Relaxed surfaces of Nb3W2Mo4 (P-3m1)

Miller indices refer to the conventional cell with roughly a = 4.5 Å, c = 8.4 Å. A slab's termination, or an adsorbate's site, needn't be the most stable one. Unless it was free, the lattice is the bulk crystal's, which may come from another functional.

A (0001) slab (8 Mo, 6 Nb and 4 W atoms), relaxed in RPBE:
18
Lattice="4.5513 0 0 -2.2757 3.9416 0 0 0 30.5612" pbc="T T F"
Nb 2.276 1.314 7.562
Mo 0 0 8.41
W 0 2.628 9.195
Mo 2.276 1.314 10.13
Nb 0 0 11.074
Mo 0 2.628 12
W 2.276 1.314 12.916
Mo 0 0 13.894
Nb 0 2.628 14.765
Nb 2.276 1.314 15.796
Mo 0 0 16.667
W 0 2.628 17.645
Mo 2.276 1.314 18.561
Nb 0 0 19.487
Mo 0 2.628 20.431
W 2.276 1.314 21.366
Mo 0 0 22.152
Nb 0 2.628 23

A (0001) slab with C added as an adsorbate (1 C, 24 Mo, 18 Nb and 12 W atoms), relaxed in RPBE with the first 27 atoms held:
55
Lattice="0 7.8831 0 -6.827 3.9416 0 0 0 30.5612" pbc="T T F"
Nb -2.276 1.314 6.312
Nb -4.551 5.255 6.312
Nb 0 5.255 6.312
Mo 0 0 7.16
Mo -2.276 3.942 7.16
Mo -4.551 7.883 7.16
W -4.551 2.628 7.945
W 0 2.628 7.945
W -2.276 6.569 7.945
Mo -2.276 1.314 8.88
Mo -4.551 5.255 8.88
Mo 0 5.255 8.88
Nb 0 0 9.824
Nb -2.276 3.942 9.824
Nb -4.551 7.883 9.824
Mo -4.551 2.628 10.75
Mo 0 2.628 10.75
Mo -2.276 6.569 10.75
W -2.276 1.314 11.666
W -4.551 5.255 11.666
W 0 5.255 11.666
Mo 0 0 12.644
Mo -2.276 3.942 12.644
Mo -4.551 7.883 12.644
Nb -4.551 2.628 13.515
Nb 0 2.628 13.515
Nb -2.276 6.569 13.515
Nb -4.548 5.254 14.54
Nb -6.825 9.197 14.54
Nb -2.275 9.196 14.54
Mo 0.001 -0.001 15.419
Mo -2.274 3.94 15.419
Mo -4.55 7.883 15.419
W -6.815 6.562 16.389
W -2.277 6.571 16.4
W -4.553 10.511 16.4
Mo -4.546 5.252 17.297
Mo -6.822 9.203 17.304
Mo -2.278 9.189 17.304
Nb -2.261 3.933 18.204
Nb -4.551 7.884 18.239
Nb 0 7.882 18.239
Mo -6.818 6.564 19.148
Mo -4.537 2.643 19.204
Mo -2.281 6.549 19.204
W -4.551 5.255 20.127
W -6.796 9.223 20.117
W -2.283 9.158 20.117
Mo -2.127 3.856 20.864
Mo -4.568 7.906 20.907
Mo -0.028 7.886 20.907
Nb -6.797 6.552 21.738
Nb -4.554 2.812 21.857
Nb -2.436 6.479 21.857
C -3.647 4.733 22.035

A (0001) slab with C added as an adsorbate (1 C, 24 Mo, 18 Nb and 12 W atoms), relaxed in RPBE with the first 27 atoms held:
55
Lattice="0 7.8831 0 -6.827 3.9416 0 0 0 30.5612" pbc="T T F"
Nb -2.276 1.314 6.312
Nb -4.551 5.255 6.312
Nb 0 5.255 6.312
Mo 0 0 7.16
Mo -2.276 3.942 7.16
Mo -4.551 7.883 7.16
W -4.551 2.628 7.945
W 0 2.628 7.945
W -2.276 6.569 7.945
Mo -2.276 1.314 8.88
Mo -4.551 5.255 8.88
Mo 0 5.255 8.88
Nb 0 0 9.824
Nb -2.276 3.942 9.824
Nb -4.551 7.883 9.824
Mo -4.551 2.628 10.75
Mo 0 2.628 10.75
Mo -2.276 6.569 10.75
W -2.276 1.314 11.666
W -4.551 5.255 11.666
W 0 5.255 11.666
Mo 0 0 12.644
Mo -2.276 3.942 12.644
Mo -4.551 7.883 12.644
Nb -4.551 2.628 13.515
Nb 0 2.628 13.515
Nb -2.276 6.569 13.515
Nb -2.275 1.313 14.542
Nb -4.551 5.255 14.538
Nb -6.826 9.197 14.542
Mo -0.003 0.001 15.421
Mo -2.274 3.941 15.413
Mo -4.554 7.885 15.421
W 0 2.628 16.401
W -2.273 6.582 16.395
W -4.561 10.502 16.395
Mo -2.27 1.322 17.317
Mo -0.004 5.247 17.317
Mo -4.556 5.258 17.29
Nb -0.001 0.008 18.249
Nb -2.271 3.939 18.19
Nb -4.559 7.88 18.249
Mo -0.019 2.639 19.245
Mo -2.252 6.604 19.179
Mo -4.57 10.473 19.179
W -4.468 5.208 20.003
W -2.292 1.33 20.136
W -0.022 5.261 20.136
Mo -2.344 3.981 20.848
Mo -0.002 0.07 20.944
Mo -4.613 7.85 20.944
C -5.809 5.981 21.294
Nb -2.212 6.607 21.748
Nb -4.552 10.437 21.748
Nb -0.509 2.922 22.135

A (0001) slab with O added as an adsorbate (24 Mo, 18 Nb, 1 O and 12 W atoms), relaxed in RPBE with the first 27 atoms held:
55
Lattice="0 7.8831 0 -6.827 3.9416 0 0 0 30.5612" pbc="T T F"
Nb -2.276 1.314 6.312
Nb -4.551 5.255 6.312
Nb 0 5.255 6.312
Mo 0 0 7.16
Mo -2.276 3.942 7.16
Mo -4.551 7.883 7.16
W -4.551 2.628 7.945
W 0 2.628 7.945
W -2.276 6.569 7.945
Mo -2.276 1.314 8.88
Mo -4.551 5.255 8.88
Mo 0 5.255 8.88
Nb 0 0 9.824
Nb -2.276 3.942 9.824
Nb -4.551 7.883 9.824
Mo -4.551 2.628 10.75
Mo 0 2.628 10.75
Mo -2.276 6.569 10.75
W -2.276 1.314 11.666
W -4.551 5.255 11.666
W 0 5.255 11.666
Mo 0 0 12.644
Mo -2.276 3.942 12.644
Mo -4.551 7.883 12.644
Nb -4.551 2.628 13.515
Nb 0 2.628 13.515
Nb -2.276 6.569 13.515
Nb -2.276 1.314 14.542
Nb -4.552 5.257 14.54
Nb -0.001 5.255 14.54
Mo -6.825 3.94 15.419
Mo -2.277 3.943 15.417
Mo -4.554 7.884 15.417
W -4.548 2.626 16.398
W -0.001 2.629 16.396
W -2.277 6.57 16.396
Mo -2.277 1.315 17.305
Mo -4.556 5.258 17.309
Mo -0.004 5.259 17.309
Nb -0.004 0.002 18.224
Nb -2.288 3.943 18.229
Nb -4.559 7.893 18.229
Mo -4.568 2.637 19.185
Mo -0.015 2.613 19.176
Mo -2.27 6.59 19.176
W -2.304 1.33 20.111
W -4.559 5.249 20.076
W -6.825 9.207 20.076
Mo -2.272 3.957 20.891
Mo -4.563 7.873 20.891
Mo -6.819 3.937 21.011
Nb -0.034 2.698 21.736
Nb -2.354 6.563 21.736
Nb -4.491 2.593 21.925
O -5.975 3.449 22.788

A (0001) slab with O added as an adsorbate (24 Mo, 18 Nb, 1 O and 12 W atoms), relaxed in RPBE with the first 27 atoms held:
55
Lattice="0 7.8831 0 -6.827 3.9416 0 0 0 30.5612" pbc="T T F"
Nb -2.276 1.314 6.312
Nb -4.551 5.255 6.312
Nb 0 5.255 6.312
Mo 0 0 7.16
Mo -2.276 3.942 7.16
Mo -4.551 7.883 7.16
W -4.551 2.628 7.945
W 0 2.628 7.945
W -2.276 6.569 7.945
Mo -2.276 1.314 8.88
Mo -4.551 5.255 8.88
Mo 0 5.255 8.88
Nb 0 0 9.824
Nb -2.276 3.942 9.824
Nb -4.551 7.883 9.824
Mo -4.551 2.628 10.75
Mo 0 2.628 10.75
Mo -2.276 6.569 10.75
W -2.276 1.314 11.666
W -4.551 5.255 11.666
W 0 5.255 11.666
Mo 0 0 12.644
Mo -2.276 3.942 12.644
Mo -4.551 7.883 12.644
Nb -4.551 2.628 13.515
Nb 0 2.628 13.515
Nb -2.276 6.569 13.515
Nb -2.275 1.313 14.542
Nb -4.55 5.256 14.543
Nb 0 5.254 14.543
Mo -6.824 3.94 15.416
Mo -2.275 3.941 15.419
Mo -4.551 7.883 15.419
W -4.543 2.623 16.392
W -0.002 2.625 16.396
W -2.274 6.572 16.396
Mo -2.273 1.312 17.313
Mo -4.55 5.263 17.306
Mo -0.006 5.251 17.306
Nb -6.817 3.936 18.226
Nb -2.283 3.946 18.24
Nb -4.559 7.887 18.24
Mo -4.535 2.618 19.151
Mo -0.021 2.611 19.195
Mo -2.272 6.595 19.195
W -2.305 1.331 20.144
W -0.016 5.233 20.12
W -4.54 5.281 20.12
Mo -6.692 3.864 20.875
Mo -2.318 3.993 20.907
Mo -4.617 7.894 20.907
Nb -4.563 2.635 21.748
Nb -0.116 2.591 21.775
Nb -2.302 6.688 21.775
O -1.347 0.777 22.076

A (0001) slab with O added as an adsorbate (24 Mo, 18 Nb, 1 O and 12 W atoms), relaxed in RPBE with the first 27 atoms held:
55
Lattice="0 7.8831 0 -6.827 3.9416 0 0 0 30.5612" pbc="T T F"
Nb -2.276 1.314 6.312
Nb -4.551 5.255 6.312
Nb 0 5.255 6.312
Mo 0 0 7.16
Mo -2.276 3.942 7.16
Mo -4.551 7.883 7.16
W -4.551 2.628 7.945
W 0 2.628 7.945
W -2.276 6.569 7.945
Mo -2.276 1.314 8.88
Mo -4.551 5.255 8.88
Mo 0 5.255 8.88
Nb 0 0 9.824
Nb -2.276 3.942 9.824
Nb -4.551 7.883 9.824
Mo -4.551 2.628 10.75
Mo 0 2.628 10.75
Mo -2.276 6.569 10.75
W -2.276 1.314 11.666
W -4.551 5.255 11.666
W 0 5.255 11.666
Mo 0 0 12.644
Mo -2.276 3.942 12.644
Mo -4.551 7.883 12.644
Nb -4.551 2.628 13.515
Nb 0 2.628 13.515
Nb -2.276 6.569 13.515
Nb -2.276 1.314 14.542
Nb -4.551 5.255 14.542
Nb 0 5.256 14.542
Mo 0 0 15.421
Mo -2.276 3.942 15.418
Mo -4.551 7.883 15.418
W -4.541 2.622 16.401
W 0 2.639 16.401
W -2.286 6.564 16.401
Mo -2.278 1.315 17.309
Mo -4.549 5.257 17.309
Mo 0 5.252 17.309
Nb 0 0 18.183
Nb -2.276 3.942 18.251
Nb -4.551 7.883 18.251
Mo -4.57 2.638 19.194
Mo 0 2.606 19.194
Mo -2.257 6.58 19.194
W -2.277 1.315 20.098
W -4.55 5.256 20.098
W 0 5.254 20.098
Mo -2.276 3.942 20.921
Mo -4.551 7.883 20.921
Mo 0 0 20.973
Nb -4.561 2.633 21.788
Nb 0 2.616 21.788
Nb -2.266 6.575 21.788
O 0 0 22.85
